Relaxed point defects in CdGaON (Pca21)

Each is one defect in a periodic cell, named by the atoms that it adds and removes. Nearby atoms may have rearranged, and its site needn't be the most stable one. Unless it was free, the lattice is the bulk crystal's, which may come from another functional.

O in place of one Ga atom (Cd16Ga15N16O17, charge -3), loosely relaxed in r2SCAN:
64
Lattice="-5.8029 -6.9203 5.3472 5.8029 -6.9203 5.3472 -5.8029 6.9203 5.3472" pbc="T T T"
Cd -0.375 -0.931 2.619
N -3.44 -2.895 4.634
N 2.308 -2.859 4.648
N -3.545 4.039 4.619
N -0.564 -4.106 4.651
O -3.078 -5.903 4.803
O 2.559 -5.993 4.938
O -0.336 -1.077 4.902
O -3.185 1.016 4.979
Cd 0.411 -5.903 5.33
Cd -5.209 -5.709 5.433
Ga 3.413 -4.309 5.355
Ga -2.355 -4.214 5.382
Ga 0.537 -2.704 5.385
Cd -2.623 -1.095 5.365
Cd -5.407 0.924 5.405
Ga -2.385 2.719 5.383
Ga -5.289 4.187 5.411
O -5.653 -1.772 6.319
N -2.299 -4.196 7.327
N 0.59 -2.79 7.307
N -5.191 4.128 7.327
O -2.683 -8.039 7.477
O 0.381 -5.801 7.528
N -5.269 -2.602 7.499
O 3.201 -7.997 7.573
O -5.379 -5.8 7.716
O -2.554 -1.081 7.663
O -5.459 1.118 7.666
Cd -0.345 -7.995 7.851
Cd 2.513 -5.973 8.047
Ga -6.331 -4.135 7.997
Ga -3.419 -2.761 8.008
Cd -3.238 0.979 8.018
Ga -3.418 -9.668 8.072
Ga 2.402 -9.696 8.128
Ga -0.508 -4.205 8.069
Cd -0.354 -0.979 8.105
Ga -6.317 2.778 8.089
Cd -6.309 -0.798 8.295
Cd -3.019 -6.068 8.35
O -1.036 -7.006 9.559
N -0.719 -11.228 9.929
N -6.447 -4.089 9.936
N -3.51 -2.858 9.943
N -0.61 -4.061 9.984
O -0.192 -0.984 10.38
O -6.109 -1.078 10.524
Cd -5.475 -5.946 10.595
O -3.291 -5.875 10.583
Cd -8.391 -1.03 10.63
Ga -2.371 -4.212 10.747
Ga -5.258 -2.8 10.731
Cd -2.429 -1.071 10.655
Cd -2.077 -8.283 10.865
N -2.314 -11.075 12.635
N -8.096 -4.111 12.631
N -5.146 -2.914 12.64
N -2.243 -4.09 12.651
O -5.555 -5.903 12.861
O -2.646 -8.017 13.077
Cd -3.351 -5.919 13.176
Ga -3.453 -9.715 13.404
Ga -6.327 -4.234 13.444

O in place of one Ga atom (Cd16Ga15N16O17, charge -2, atomic moments summing to 0.8 μB), loosely relaxed in r2SCAN:
64
Lattice="-5.8029 -6.9203 5.3472 5.8029 -6.9203 5.3472 -5.8029 6.9203 5.3472" pbc="T T T"
Cd -0.411 -0.983 2.686
N -0.581 -4.157 4.637
N -3.454 -2.893 4.603
N 2.259 -2.859 4.63
N -3.521 4.079 4.627
O -3.108 -5.923 4.895
O -3.114 1.03 4.917
O 2.582 -5.937 4.991
O -0.34 -1.096 4.956
Cd -2.648 -1.089 5.346
Cd 0.407 -5.952 5.361
Cd -5.284 -5.728 5.394
Ga -2.369 -4.208 5.37
Ga 3.44 -4.224 5.358
Ga 0.501 -2.759 5.389
Cd -5.285 1.102 5.389
Ga -2.37 2.734 5.375
Ga -5.281 4.235 5.393
O -5.537 -1.934 6.583
N -2.25 -4.198 7.309
N 0.604 -2.838 7.304
N -5.198 4.134 7.311
N -5.089 -2.917 7.367
O -2.606 -8.04 7.566
O 3.201 -8.001 7.571
O 0.342 -5.885 7.574
O -2.563 -1.077 7.645
O -5.417 1.127 7.643
O -5.431 -5.873 7.688
Cd 2.506 -5.965 7.98
Ga -6.359 -4.245 8.038
Cd -0.347 -1.009 8.048
Ga -3.427 -9.676 8.06
Ga 2.403 -9.696 8.094
Cd -0.307 -8.06 8.124
Ga -0.484 -4.243 8.071
Ga -3.284 -2.779 8.068
Cd -6.45 -0.698 8.127
Cd -3.215 0.983 8.08
Ga -6.313 2.766 8.075
Cd -3.139 -6.024 8.177
N -0.691 -11.129 9.925
O -0.859 -7.129 9.883
N -6.423 -4.082 9.946
N -0.608 -4.021 9.971
N -3.474 -2.827 9.97
O -6.076 -1.094 10.255
O -0.192 -0.963 10.322
O -3.329 -5.836 10.408
Cd -5.507 -5.952 10.637
Cd -2.534 -7.999 10.739
Ga -2.362 -4.228 10.732
Ga -5.244 -2.764 10.708
Cd -8.305 -1.039 10.706
Cd -2.407 -1.029 10.666
N -2.302 -11.042 12.641
N -8.107 -4.117 12.624
N -2.251 -4.133 12.638
N -5.161 -2.875 12.615
O -5.565 -5.894 12.884
O -2.744 -7.965 13.001
Cd -3.404 -5.862 13.323
Ga -3.447 -9.697 13.411
Ga -6.339 -4.21 13.43

N in place of one Cd atom (Cd15Ga16N17O16, charge +1), loosely relaxed in r2SCAN:
64
Lattice="-5.8029 -6.9203 5.3472 5.8029 -6.9203 5.3472 -5.8029 6.9203 5.3472" pbc="T T T"
Cd -0.349 -0.967 2.468
N -0.574 -4.072 4.637
N -3.538 4.093 4.648
N -3.454 -2.781 4.65
N 2.334 -2.815 4.65
O -0.208 -1.059 4.838
O 2.571 -5.894 4.941
O -3.027 -5.845 4.916
O -3.201 1.031 5.022
N -5.558 -5.572 5.347
Cd -2.316 -0.97 5.347
Cd 0.312 -5.923 5.356
Ga -2.333 -4.192 5.397
Ga 0.514 -2.695 5.392
Cd -5.433 0.992 5.361
Ga -2.428 2.742 5.392
Ga -5.312 4.156 5.39
Ga 3.059 -4.248 5.57
Ga -4.993 -2.411 5.582
N -2.287 -4.081 7.31
N 0.602 -2.805 7.307
N -5.177 4.059 7.309
N -5.202 -2.771 7.386
O -2.648 -7.988 7.646
O 3.191 -7.963 7.648
O 0.289 -5.869 7.634
O -2.598 -1.061 7.613
O -5.552 1.026 7.631
Cd -3.338 -5.906 7.889
Cd -0.459 -7.906 7.982
O -5.527 -5.84 7.997
Cd -3.354 0.957 7.992
Ga -3.434 -9.662 8.073
Ga 2.412 -9.643 8.071
Cd 2.472 -5.959 8.116
Ga -6.334 -4.169 8.133
Ga -0.527 -4.182 8.072
Ga -3.386 -2.731 8.118
Cd -6.298 -0.979 8.126
Cd -0.375 -0.978 8.134
Ga -6.336 2.733 8.073
N -0.617 -4.143 9.983
N -3.507 -2.804 10.016
N -6.445 -4.033 10.064
N -0.295 -11.629 10.208
O -3.119 -5.87 10.233
O -0.295 -8.028 10.273
O -0.316 -1.127 10.333
O -6.141 -1.038 10.375
Cd -5.325 -5.93 10.455
Cd -2.515 -7.891 10.715
Ga -2.377 -4.201 10.746
Ga -5.264 -2.673 10.735
Cd -8.434 -0.971 10.699
Cd -2.449 -1.003 10.718
N -2.301 -11.044 12.71
N -8.116 -4.139 12.695
N -2.301 -4.109 12.667
N -5.175 -2.784 12.691
O -5.515 -5.897 12.805
Ga -6.284 -4.254 12.935
O -2.657 -7.971 12.975
Ga -3.459 -9.633 13.443
Cd -3.35 -5.903 13.427

N in place of one Cd atom (Cd15Ga16N17O16, charge +3), loosely relaxed in r2SCAN:
64
Lattice="-5.8029 -6.9203 5.3472 5.8029 -6.9203 5.3472 -5.8029 6.9203 5.3472" pbc="T T T"
Cd -0.38 -1.064 2.383
N -3.526 4.009 4.644
N -0.598 -4.147 4.662
N 2.396 -2.877 4.666
N -3.448 -2.716 4.659
O -0.154 -1.088 4.687
O 2.628 -5.905 4.924
O -4.235 -5.584 5.025
O -3.183 1.017 5.034
Cd 0.443 -5.946 5.394
Ga 0.585 -2.733 5.368
Cd -2.262 -0.924 5.378
Cd -5.413 0.963 5.352
Ga -2.356 2.683 5.423
Ga -5.287 4.096 5.419
N -5.372 -5.244 5.492
Ga 3.378 -4.296 5.478
Ga -2.27 -3.921 5.479
Ga -5.092 -2.469 5.506
O -5.59 -5.582 6.761
N -2.331 -4.121 7.337
N 0.56 -2.783 7.294
N -5.125 3.986 7.333
N -5.19 -2.71 7.361
O -2.674 -7.977 7.607
O 3.214 -7.944 7.638
O 0.273 -5.881 7.646
O -2.553 -1.085 7.631
O -5.508 1.018 7.634
Cd -0.427 -7.946 7.951
Cd -3.297 0.961 7.979
Ga -3.391 -9.716 8.099
Ga 2.424 -9.621 8.071
Cd -3.217 -5.948 8.052
Cd 2.467 -5.939 8.112
Ga -0.518 -4.194 8.074
Ga -6.418 -3.971 8.061
Ga -3.409 -2.704 8.137
Ga -6.308 2.686 8.085
Cd -6.259 -0.934 8.158
Cd -0.366 -1.006 8.281
N -0.624 -4.166 9.983
N -6.385 -4.146 9.951
N -3.514 -2.823 10.032
N -0.405 -11.402 10.182
O -0.336 -8.025 10.235
O -3.177 -5.896 10.307
O -6.154 -1.079 10.425
O -0.262 -1.133 10.498
Cd -5.39 -5.982 10.619
Cd -8.354 -1.144 10.737
Cd -2.451 -1.008 10.69
Cd -2.512 -7.949 10.77
Ga -2.369 -4.195 10.761
Ga -5.265 -2.767 10.787
N -2.341 -11.029 12.698
N -8.005 -4.133 12.715
N -2.283 -4.12 12.699
N -5.162 -2.861 12.723
O -5.531 -5.957 12.872
O -2.658 -7.964 13.089
Cd -3.362 -5.915 13.227
Ga -3.5 -9.665 13.434
Ga -6.226 -4.303 13.357

N in place of one Cd atom (Cd15Ga16N17O16, charge -1), loosely relaxed in r2SCAN:
64
Lattice="-5.8029 -6.9203 5.3472 5.8029 -6.9203 5.3472 -5.8029 6.9203 5.3472" pbc="T T T"
Cd -0.315 -0.976 2.455
N -0.604 -4.069 4.668
N 2.348 -2.912 4.718
N -3.448 -2.725 4.655
N -3.525 4.09 4.685
O -0.208 -1.095 4.829
O -3.078 -5.829 4.999
O -3.175 1.044 5.04
O 2.292 -5.99 5.101
Cd 0.137 -5.961 5.418
Ga -2.372 -4.143 5.405
Ga -5.178 -2.675 5.435
Ga 0.533 -2.721 5.424
Cd -2.334 -0.971 5.411
Cd -5.395 0.987 5.407
Ga -2.372 2.746 5.422
Ga -5.285 4.143 5.44
Ga 3.156 -4.398 5.626
N -2.277 -4.058 7.323
N -5.2 -2.818 7.333
N 0.584 -2.758 7.358
N -5.131 4.028 7.357
N 3.457 -4.142 7.458
O 3.239 -7.954 7.636
O -2.638 -8 7.701
O 0.239 -5.868 7.697
O -2.578 -1.028 7.677
O -5.487 1.034 7.68
Cd -3.324 -5.895 7.865
O -5.503 -5.855 7.965
Cd -6.243 -0.999 8.031
Ga -3.38 -9.713 8.13
Ga 2.438 -9.618 8.077
Cd -0.445 -7.941 8.055
Cd 2.438 -5.99 8.137
Ga -6.337 -4.188 8.112
Ga -0.531 -4.153 8.109
Ga -3.407 -2.711 8.087
Ga -6.315 2.72 8.108
Cd -0.346 -0.889 8.241
Cd -3.254 1.02 8.155
N -0.211 -11.085 9.707
N -1.079 -11.93 9.999
N -0.604 -4.136 10.024
N -6.412 -4.048 10.04
N -3.489 -2.806 9.994
O -3.087 -5.892 10.217
O -0.291 -7.996 10.328
O -6.205 -1.077 10.289
Cd -5.319 -5.951 10.423
O -0.266 -1.103 10.456
Cd -2.524 -7.939 10.718
Ga -5.261 -2.668 10.705
Cd -8.454 -0.97 10.737
Cd -2.439 -0.976 10.698
Ga -2.38 -4.21 10.754
N -5.116 -2.722 12.618
O -5.423 -5.923 12.699
N -8.017 -4.122 12.692
N -2.282 -4.119 12.682
O -2.641 -7.971 12.994
Ga -6.145 -4.253 13.078
Ga -3.459 -9.634 13.475
Cd -3.338 -5.903 13.496

N in place of one Cd atom (Cd15Ga16N17O16, charge +2, atomic moments summing to 0.8 μB), loosely relaxed in r2SCAN:
64
Lattice="-5.8029 -6.9203 5.3472 5.8029 -6.9203 5.3472 -5.8029 6.9203 5.3472" pbc="T T T"
Cd -0.345 -0.997 2.347
N -3.518 4.01 4.645
N -0.638 -4.16 4.672
N 2.393 -2.886 4.669
N -3.456 -2.68 4.65
O -0.15 -1.096 4.689
O 2.643 -5.901 4.916
O -3.174 1.024 5.034
O -4.086 -5.546 5.074
Cd 0.451 -5.947 5.38
Ga 3.448 -4.295 5.45
Ga 0.568 -2.755 5.368
Cd -2.281 -0.943 5.373
Cd -5.41 0.927 5.351
Ga -2.336 2.691 5.425
Ga -5.283 4.07 5.425
N -5.364 -5.361 5.466
Ga -2.358 -3.973 5.465
Ga -5.17 -2.599 5.452
O -5.536 -5.574 6.842
N -2.327 -4.112 7.343
N 0.571 -2.796 7.3
N -5.143 3.999 7.344
N -5.179 -2.693 7.35
O -2.69 -7.963 7.594
O 3.23 -7.938 7.619
O 0.284 -5.886 7.639
O -2.534 -1.068 7.644
O -5.512 1.027 7.64
Cd -0.445 -7.943 7.958
Cd -3.291 -5.927 8.018
Ga -6.368 -4.011 8.025
Cd -3.294 0.973 7.971
Ga -3.398 -9.702 8.098
Ga 2.422 -9.607 8.071
Cd 2.483 -5.931 8.102
Ga -0.524 -4.204 8.071
Ga -3.41 -2.691 8.12
Cd -6.252 -0.946 8.134
Ga -6.328 2.694 8.093
Cd -0.354 -1.014 8.276
N -6.377 -4.155 9.935
N -0.627 -4.186 9.989
N -3.517 -2.822 10.027
N -0.334 -11.271 10.203
O -0.357 -8.041 10.241
O -3.201 -5.896 10.278
O -6.177 -1.081 10.418
O -0.256 -1.156 10.494
Cd -5.405 -5.987 10.657
Cd -8.404 -1.091 10.714
Cd -2.45 -1.01 10.676
Cd -2.531 -7.937 10.774
Ga -2.385 -4.212 10.757
Ga -5.277 -2.77 10.782
N -2.317 -11.028 12.685
N -8.001 -4.116 12.72
N -2.302 -4.129 12.697
N -5.171 -2.857 12.72
O -5.541 -5.946 12.902
O -2.665 -7.947 13.097
Cd -3.389 -5.899 13.336
Ga -3.478 -9.672 13.429
Ga -6.23 -4.289 13.433

N in place of one Ga atom (Cd16Ga15N17O16, charge +2), loosely relaxed in r2SCAN:
64
Lattice="-5.8029 -6.9203 5.3472 5.8029 -6.9203 5.3472 -5.8029 6.9203 5.3472" pbc="T T T"
O -2.685 -1.096 2.605
Cd -0.421 -1.011 2.748
N -0.641 -4.053 4.647
N 2.322 -2.806 4.639
N -3.493 4.136 4.689
N -3.883 -3.041 4.824
O -3.162 -5.905 4.926
O 2.796 -5.819 4.97
O -0.351 -1.048 5.029
O -3.148 1.088 4.968
Cd 0.462 -5.932 5.229
Cd -2.623 -1.029 5.246
Cd -5.326 -6.081 5.289
Ga 0.533 -2.72 5.424
Cd -5.349 1.155 5.403
Ga -2.339 2.764 5.411
Ga -5.28 4.218 5.405
Ga -2.331 -4.31 5.462
N -5.028 -3.309 5.502
N -5.081 -3.115 6.818
N -2.281 -4.171 7.342
N 0.614 -2.803 7.338
N -5.19 4.142 7.327
O -5.531 -5.909 7.543
O 0.276 -5.875 7.534
O -2.71 -1.061 7.488
O -2.558 -7.972 7.619
Cd -6.17 -0.993 7.621
O -5.47 1.114 7.708
Cd 2.439 -5.887 8.038
Ga -6.36 -4.287 8.021
Ga -3.352 -2.752 7.991
Cd -0.481 -1.007 7.975
Cd -3.263 1.016 8.027
Ga 2.257 -9.704 8.082
Ga -3.407 -9.629 8.058
Cd -3.324 -5.971 8.069
Ga -0.495 -4.202 8.074
Ga -6.34 2.778 8.073
Cd -0.387 -7.863 8.308
N -6.374 -4.084 9.932
N -3.523 -2.772 9.911
N -0.632 -4.048 9.986
O -6.009 -1.04 9.972
N -0.279 -10.815 10.183
O -3.275 -5.809 10.339
O -0.379 -1.078 10.265
O -0.354 -7.738 10.554
Cd -2.538 -7.862 10.668
Ga -2.402 -4.155 10.727
Ga -5.289 -2.663 10.663
Cd -8.139 -1.011 10.679
Ga -2.34 -11.019 10.821
Cd -5.46 -5.908 10.787
Cd -2.536 -1.003 10.807
N -5.247 -2.691 12.617
N -2.306 -11.005 12.702
N -8.025 -4.086 12.72
N -2.333 -4.061 12.681
O -2.596 -7.989 12.965
O -5.518 -5.825 13.143
Cd -3.252 -5.955 13.327
Ga -6.25 -4.096 13.428
Ga -3.433 -9.618 13.466

N in place of one Ga atom (Cd16Ga15N17O16, charge +1, atomic moments summing to 0.7 μB), loosely relaxed in r2SCAN:
64
Lattice="-5.8029 -6.9203 5.3472 5.8029 -6.9203 5.3472 -5.8029 6.9203 5.3472" pbc="T T T"
O -2.679 -1.09 2.522
Cd -0.434 -1.031 2.756
N -0.648 -4.058 4.647
N 2.31 -2.804 4.643
N -3.493 4.129 4.682
N -3.834 -3.016 4.829
O -3.162 -5.924 4.945
O 2.801 -5.803 4.962
O -0.377 -1.051 5.038
O -3.133 1.087 4.967
Cd 0.465 -5.926 5.234
Cd -5.349 -6.048 5.314
Cd -2.674 -1.045 5.272
Ga -2.359 -4.298 5.447
Ga 0.52 -2.722 5.423
Cd -5.338 1.159 5.407
Ga -2.334 2.765 5.41
Ga -5.277 4.22 5.402
N -5.032 -3.276 5.51
N -5.097 -3.073 6.869
N -2.271 -4.169 7.334
N 0.618 -2.803 7.336
N -5.192 4.128 7.326
O 0.292 -5.869 7.534
O -2.687 -1.066 7.528
O -2.571 -7.971 7.614
O -5.54 -5.932 7.587
Cd -6.139 -1.047 7.603
O -5.485 1.096 7.712
Cd 2.456 -5.889 8.034
Ga -6.334 -4.273 8.012
Ga -3.369 -2.763 7.988
Cd -0.465 -0.999 7.978
Cd -3.271 1.014 8.027
Ga 2.264 -9.694 8.101
Ga -3.409 -9.629 8.063
Cd -3.328 -5.964 8.058
Ga -0.495 -4.203 8.072
Ga -6.344 2.763 8.076
Cd -0.387 -7.873 8.283
N -6.374 -4.073 9.929
N -3.521 -2.775 9.914
N -0.632 -4.047 9.985
O -6.004 -1.033 10.006
N -0.284 -10.872 10.182
O -3.281 -5.807 10.332
O -0.359 -1.074 10.268
O -0.387 -7.697 10.488
Cd -2.542 -7.863 10.675
Ga -2.404 -4.159 10.731
Ga -5.284 -2.663 10.673
Cd -8.137 -1.018 10.675
Ga -2.309 -11 10.809
Cd -5.468 -5.908 10.765
Cd -2.528 -0.996 10.779
N -5.238 -2.709 12.623
N -2.291 -11.003 12.696
N -8.029 -4.087 12.72
N -2.337 -4.064 12.685
O -2.595 -7.983 12.974
O -5.522 -5.822 13.098
Cd -3.266 -5.952 13.349
Ga -3.424 -9.622 13.457
Ga -6.253 -4.1 13.455

Cd in place of one O atom (Cd17Ga16N16O15, charge +2), loosely relaxed in r2SCAN:
64
Lattice="-5.8029 -6.9203 5.3472 5.8029 -6.9203 5.3472 -5.8029 6.9203 5.3472" pbc="T T T"
Cd -0.326 -0.814 2.612
N 2.267 -2.811 4.636
N -0.634 -4.116 4.673
N -3.539 -2.823 4.674
N -3.558 4.102 4.67
O -0.303 -1.031 4.925
O -3.219 1.058 4.941
O -3.318 -5.854 5.016
O 2.6 -5.886 4.987
Cd -2.519 -0.985 5.277
Cd 0.381 -5.924 5.365
Ga -2.399 -4.197 5.387
Ga 3.376 -4.193 5.389
Ga -5.305 -2.752 5.39
Ga 0.497 -2.719 5.356
Cd -5.398 1.005 5.393
Ga -2.445 2.728 5.428
Ga -5.319 4.17 5.413
Cd -4.526 -5.509 7.176
N 3.401 -4.081 7.316
N -5.231 -2.887 7.326
N 0.573 -2.783 7.278
N -5.22 4.17 7.332
N -2.386 -4.189 7.35
O -2.498 -8.026 7.596
O -2.736 -1.073 7.573
O -5.527 1.086 7.649
O 3.208 -7.948 7.691
O 0.156 -5.878 7.668
O -8.408 -1.056 7.758
Cd -0.548 -1.024 7.864
Cd -0.257 -8.028 8.04
Cd 2.414 -5.918 8.028
Cd -6.168 -0.955 8.041
Ga 2.406 -9.651 8.112
Ga -3.437 -9.629 8.069
Ga -0.524 -4.105 8.063
Ga -3.451 -2.741 8.108
Cd -3.328 0.996 8.051
Ga -6.315 2.781 8.103
Ga -6.552 -3.976 8.173
Cd -2.31 -6.118 8.558
N -0.661 -11.005 9.971
N -6.46 -4.109 10.041
N -0.653 -4.139 9.985
N -3.535 -2.84 10.005
Cd 0.189 -12.983 10.129
O -0.406 -1.169 10.171
O -0.31 -7.977 10.333
O -6.091 -1.061 10.304
O -3.147 -5.907 10.559
Cd -5.381 -5.92 10.682
Cd -8.321 -0.986 10.677
Ga -2.384 -4.136 10.829
Ga -5.29 -2.734 10.752
Cd -2.559 -1.021 10.761
Cd -2.492 -8.048 10.872
N -8.14 -4.115 12.678
N -2.271 -4.075 12.719
N -5.141 -2.883 12.65
O -5.551 -5.881 13.03
Cd -3.287 -5.902 13.323
Ga -6.373 -4.156 13.377
Ga -3.515 -9.624 13.465

Cd in place of one O atom (Cd17Ga16N16O15, charge +4), loosely relaxed in r2SCAN:
64
Lattice="-5.8029 -6.9203 5.3472 5.8029 -6.9203 5.3472 -5.8029 6.9203 5.3472" pbc="T T T"
Cd -0.563 -1.223 2.748
N -0.565 -4.129 4.648
N 2.302 -2.8 4.643
N -3.508 -2.813 4.68
N -3.533 4.102 4.67
O -3.203 1.066 4.946
O 2.629 -5.873 4.998
O -3.316 -5.827 5.031
O -0.3 -1.043 4.954
Ga -2.312 -4.161 5.34
Ga -5.293 -2.707 5.347
Cd -2.553 -0.96 5.338
Cd 0.413 -5.956 5.383
Ga 3.394 -4.188 5.397
Ga 0.542 -2.737 5.378
Cd -5.388 1.001 5.36
Ga -2.443 2.724 5.448
Ga -5.296 4.149 5.402
Cd -4.45 -5.094 6.843
N -2.343 -4.139 7.331
N 3.408 -4.08 7.319
N -5.191 -2.966 7.314
N 0.578 -2.811 7.289
N -5.177 4.096 7.315
O -2.566 -7.993 7.584
O -2.739 -1.046 7.613
O -5.5 1.04 7.615
O 3.127 -7.938 7.674
O 0.167 -5.891 7.662
O -8.395 -1.063 7.76
Cd -0.551 -1.065 7.862
Cd -0.327 -8.002 8.042
Cd 2.399 -5.897 8.047
Cd -6.175 -0.946 8.041
Ga 2.374 -9.661 8.113
Ga -3.416 -9.628 8.08
Ga -0.503 -4.151 8.084
Cd -3.321 1.027 8.073
Ga -6.289 2.693 8.083
Ga -6.619 -3.845 8.233
Ga -3.406 -2.704 8.156
Cd -2.499 -6.078 8.489
N -0.621 -11.032 10.002
N -0.644 -4.14 9.993
N -3.53 -2.847 10.031
N -6.446 -4.119 10.05
O -0.401 -1.186 10.222
O -6.09 -1.08 10.278
O -0.312 -7.977 10.358
O -3.175 -5.892 10.54
Cd -5.398 -5.93 10.71
Cd -8.317 -0.977 10.669
Cd -2.58 -1.01 10.749
Ga -2.37 -4.144 10.836
Ga -5.282 -2.732 10.776
Cd -2.497 -8.008 10.863
N -8.12 -4.103 12.689
N -2.261 -4.072 12.733
N -5.167 -2.862 12.675
O -5.553 -5.9 13.041
Cd -3.284 -5.91 13.308
Ga -6.362 -4.163 13.383
Ga -3.521 -9.616 13.474
Cd -5.671 -6.12 15.403

Cd in place of one O atom (Cd17Ga16N16O15, charge +3, atomic moments summing to 0.6 μB), relaxed in r2SCAN:
64
Lattice="-5.8029 -6.9203 5.3472 5.8029 -6.9203 5.3472 -5.8029 6.9203 5.3472" pbc="T T T"
Cd -0.397 -0.947 2.646
N 2.278 -2.806 4.637
N -0.613 -4.119 4.666
N -3.526 -2.813 4.673
N -3.549 4.101 4.669
O -0.297 -1.027 4.917
O -3.218 1.06 4.942
O 2.603 -5.882 4.987
O -3.331 -5.838 5.038
Cd -2.526 -0.973 5.298
Cd 0.386 -5.937 5.369
Ga -2.374 -4.18 5.37
Ga 3.377 -4.194 5.389
Ga -5.298 -2.747 5.37
Ga 0.51 -2.722 5.359
Cd -5.4 0.999 5.383
Ga -2.449 2.723 5.434
Ga -5.31 4.162 5.408
Cd -4.481 -5.352 7.082
N -2.376 -4.175 7.342
N 3.391 -4.085 7.314
N -5.209 -2.946 7.314
N 0.568 -2.788 7.279
N -5.197 4.145 7.324
O -2.528 -8.009 7.587
O -2.74 -1.062 7.587
O -5.521 1.071 7.639
O 3.191 -7.939 7.678
O 0.145 -5.885 7.668
O -8.396 -1.062 7.765
Cd -0.553 -1.035 7.875
Cd -0.285 -8.029 8.038
Cd 2.395 -5.916 8.036
Cd -6.159 -0.959 8.036
Ga -3.422 -9.627 8.073
Ga 2.404 -9.647 8.111
Ga -0.522 -4.119 8.069
Ga -3.432 -2.728 8.123
Cd -3.329 1.011 8.056
Ga -6.306 2.754 8.1
Ga -6.594 -3.915 8.196
Cd -2.354 -6.113 8.553
N -0.653 -11.016 9.979
N -6.456 -4.117 10.04
N -0.651 -4.138 9.987
N -3.534 -2.845 10.011
Cd 0.172 -12.997 10.104
O -0.4 -1.167 10.204
O -0.31 -7.985 10.344
O -6.092 -1.072 10.289
O -3.154 -5.903 10.562
Cd -5.38 -5.921 10.699
Cd -8.321 -0.98 10.67
Cd -2.572 -1.015 10.749
Ga -2.378 -4.137 10.835
Ga -5.286 -2.734 10.759
Cd -2.492 -8.04 10.875
N -8.129 -4.111 12.679
N -2.266 -4.072 12.725
N -5.145 -2.879 12.657
O -5.547 -5.892 13.036
Cd -3.278 -5.906 13.317
Ga -6.365 -4.162 13.378
Ga -3.524 -9.619 13.469

Cd in place of one N atom (Cd17Ga16N15O16, charge +3), loosely relaxed in r2SCAN:
64
Lattice="-5.8029 -6.9203 5.3472 5.8029 -6.9203 5.3472 -5.8029 6.9203 5.3472" pbc="T T T"
O -2.563 -1.036 2.367
Cd -0.327 -1.003 2.682
N -0.611 -4.066 4.663
N -3.538 -2.766 4.691
N 2.313 -2.795 4.689
N -3.528 4.073 4.664
O -0.272 -1.038 4.949
O -3.18 -5.822 4.99
O 2.67 -5.844 4.975
O -3.194 1.05 5.01
Cd -5.375 -5.958 5.301
Cd 0.454 -5.878 5.259
Ga -2.347 -4.173 5.414
Ga 3.425 -4.163 5.444
Ga 0.535 -2.709 5.416
Cd -2.45 -0.972 5.401
Cd -5.4 1.037 5.398
Ga -5.286 4.167 5.431
Ga -2.438 2.735 5.491
Cd -5.022 -3.237 6.616
N 0.613 -2.791 7.326
N -5.2 4.056 7.341
N 3.461 -4.156 7.374
N -2.341 -4.052 7.358
N 0.59 -9.688 7.535
O -2.794 -7.948 7.549
O 0.266 -5.79 7.525
O -5.526 -5.779 7.63
Cd -0.647 -7.708 7.652
O -8.328 -1.102 7.701
O -2.553 -0.995 7.703
O -5.563 0.957 7.685
Ga 2.533 -9.658 8.052
Ga -3.455 -9.645 8.121
Cd 2.379 -5.964 8.092
Cd -3.31 -5.897 8.1
Ga -0.512 -4.153 8.075
Cd -6.131 -1.151 8.108
Cd -0.344 -1.007 8.089
Cd -3.363 1.01 8.058
Ga -6.31 2.697 8.103
Ga -3.163 -2.625 8.333
Ga -6.589 -4.419 8.358
Ga 0.42 -9.378 9.562
O -0.373 -7.81 10.029
N -0.625 -4.091 9.987
N -0.573 -10.972 10.053
N -6.411 -4.13 10.187
N -3.503 -2.78 10.168
O -3.18 -5.865 10.344
O -6.092 -1.067 10.411
O -0.269 -1.054 10.362
Cd -8.385 -0.99 10.606
Cd -2.487 -7.913 10.756
Cd -5.347 -5.972 10.798
Ga -2.348 -4.218 10.794
Cd -2.449 -0.933 10.807
Ga -5.282 -2.723 10.874
N -2.266 -4.152 12.697
N -8.129 -4.106 12.736
O -5.46 -5.89 13.066
Cd -3.226 -5.971 13.399
Ga -6.392 -4.32 13.404
Ga -3.448 -9.667 13.45

Cd in place of one N atom (Cd17Ga16N15O16, charge +5), loosely relaxed in r2SCAN:
64
Lattice="-5.8029 -6.9203 5.3472 5.8029 -6.9203 5.3472 -5.8029 6.9203 5.3472" pbc="T T T"
O -2.553 -0.997 2.427
Cd -0.313 -0.975 2.702
N -0.53 -4.092 4.632
N -3.485 -2.778 4.7
N 2.332 -2.804 4.677
N -3.534 4.119 4.67
O -3.262 -5.767 5.019
O 2.728 -5.846 5.006
O -0.255 -1.034 4.968
O -3.163 1.099 4.952
Cd 0.528 -5.875 5.301
Ga -2.241 -4.181 5.337
Cd -2.465 -0.931 5.315
Ga 3.454 -4.143 5.443
Ga 0.567 -2.71 5.402
Cd -5.354 1.039 5.368
Ga -5.307 4.158 5.402
Ga -2.451 2.774 5.498
Cd -4.668 -3.949 6.449
N -2.408 -4.073 7.327
N 0.586 -2.83 7.311
N -5.191 4.118 7.312
N 0.609 -9.675 7.538
O 0.248 -5.809 7.536
O -2.742 -7.947 7.599
O -5.502 -5.715 7.602
O -2.685 -1.013 7.609
O -5.487 1.041 7.633
Cd -0.589 -7.756 7.729
Cd -0.425 -1.028 7.922
Ga -3.452 -9.637 8.117
Ga 2.522 -9.631 8.066
Cd 2.371 -5.915 8.055
Ga -0.502 -4.188 8.09
Cd -3.307 1.03 8.09
Ga -6.275 2.746 8.071
Cd -3.259 -5.963 8.222
Cd -6.4 -0.785 8.251
Ga -6.672 -4.501 8.407
Ga -2.995 -2.618 8.388
Ga 0.454 -9.386 9.727
N -0.646 -4.119 9.982
N -0.545 -10.995 10.074
O -0.348 -7.828 10.142
N -3.518 -2.793 10.147
N -6.413 -4.111 10.186
O -0.402 -1.176 10.21
Cd 0.276 -13.063 10.378
O -3.206 -5.863 10.421
O -6.114 -1.045 10.431
Cd -2.491 -7.918 10.733
Cd -8.445 -0.942 10.7
Cd -5.371 -5.955 10.837
Ga -2.351 -4.226 10.828
Ga -5.292 -2.704 10.872
Cd -2.503 -0.953 10.883
N -2.317 -10.985 12.715
N -8.121 -4.082 12.735
N -2.254 -4.122 12.719
O -2.639 -7.977 13.005
O -5.519 -5.893 13.122
Cd -3.296 -5.903 13.39
Ga -6.381 -4.255 13.403
Ga -3.478 -9.63 13.466
